Relaxed point defects in Cd4Se3S (Pmn21)

Each is one defect in a periodic cell, named by the atoms that it adds and removes. Nearby atoms may have rearranged, and its site needn't be the most stable one. Unless it was free, the lattice is the bulk crystal's, which may come from another functional.

One interstitial Co atom (Cd24CoS6Se18, charge +2, atomic moments summing to 2.7 μB), relaxed in r2SCAN:
49
Lattice="0 7.4396 -6.9993 8.5893 0 -6.9993 -8.5893 -7.4396 -6.9993" pbc="T T T"
Cd -0.038 -1.273 -17.552
Cd 2.048 2.501 -17.262
Se -2.201 -2.456 -16.62
Se -0.08 1.182 -16.547
Cd -4.29 1.277 -14.657
Cd 0.01 -6.314 -13.985
Cd -2.12 -2.399 -13.988
Cd 6.49 4.988 -13.969
Cd 2.095 -2.511 -13.891
Cd -0.055 1.073 -13.887
Cd 4.245 1.278 -13.895
Se -2.109 -4.925 -13.222
S -0.008 -1.326 -13.088
Se -4.326 -1.05 -13.055
Se 2.047 2.476 -13.127
Se -2.327 2.332 -13.045
Co -4.352 1.196 -11.992
Cd -2.131 -4.967 -10.608
Cd -6.497 -4.95 -10.608
Cd -0.045 -1.273 -10.55
Cd 4.276 6.184 -10.618
Cd 4.287 -1.123 -10.47
Cd 2.212 2.487 -10.455
Cd 6.387 2.461 -10.464
Cd -4.311 -1.35 -10.277
Cd -2.08 2.533 -10.267
S -4.317 -6.186 -10.045
S -4.305 1.231 -9.698
S 4.288 1.274 -9.657
Se -6.514 -2.523 -9.55
Se 2.14 -2.432 -9.632
Se 0.038 1.191 -9.618
Se -2.151 5.038 -9.626
Se 2.158 4.994 -9.608
Se -2.132 -2.548 -9.538
Cd 4.3 1.273 -7.107
Cd 2.052 -2.445 -6.98
Cd -0.009 1.12 -6.96
Cd 2.037 5.041 -6.969
Cd -2.124 -2.507 -6.875
Se 4.269 -1.226 -6.237
Se 2.132 2.513 -6.225
Se -6.304 -5.105 -6.05
S -0.037 -1.288 -6.118
Se -4.318 -1.241 -6.135
Se -2.144 2.468 -6.141
S -0.029 6.201 -6.091
Cd 0.033 -1.23 -3.578
Se -0.001 1.238 -2.623

One interstitial Co atom (Cd24CoS6Se18, charge +4, atomic moments summing to 1.2 μB), relaxed in r2SCAN:
49
Lattice="0 7.4396 -6.9993 8.5893 0 -6.9993 -8.5893 -7.4396 -6.9993" pbc="T T T"
Cd 0.049 -1.33 -17.622
Cd 2.179 2.126 -17.338
Se -2.131 -2.471 -16.7
Se -0.113 1.154 -16.67
Cd 1.846 -2.378 -14.199
Cd -4.446 1.148 -14.201
Cd -0.214 -6.433 -14.088
Cd -2.202 -2.444 -14.08
Cd 0.316 0.958 -14.145
Cd 4.281 1.474 -13.966
Cd 6.598 4.912 -13.906
Se -2.113 -4.923 -13.142
S -0.122 -1.253 -13.145
Se -4.303 -1.203 -13.088
Se 2.066 2.529 -13.104
Se -3.006 2.939 -12.764
Cd 0.132 -1.333 -10.62
Cd 4.344 6.261 -10.613
Cd -6.348 -5.035 -10.537
Cd -2.267 -4.959 -10.514
Cd 6.467 2.461 -10.467
Cd -4.152 -1.211 -10.45
Cd 2.209 2.473 -10.418
Cd 4.598 -1.013 -10.296
Cd -2.209 2.437 -10.198
Se 2.412 -2.623 -9.982
S -4.286 -6.236 -9.689
Se -6.361 -2.505 -9.729
Se 0.024 1.152 -9.715
Se -2.022 -2.497 -9.625
S 4.334 1.342 -9.628
Se -1.962 4.985 -9.57
Se 2.24 4.975 -9.65
S -4.282 1.135 -9.467
Cd 2.206 -2.457 -7.119
Cd 0.082 1.099 -7.058
Cd 4.327 1.278 -7.077
Cd -2.057 -2.311 -7.024
Cd 2.138 4.962 -7.01
Se 4.368 -1.247 -6.265
S 0.109 -1.314 -6.239
Se 2.165 2.457 -6.172
Se -6.511 -4.894 -6.071
Se -4.382 -1.246 -6.051
Se -2.045 2.384 -6.122
S 0.078 6.166 -6.14
Co -4.969 -3.339 -5.106
Cd 0.149 -1.272 -3.682
Se 0.054 1.185 -2.676
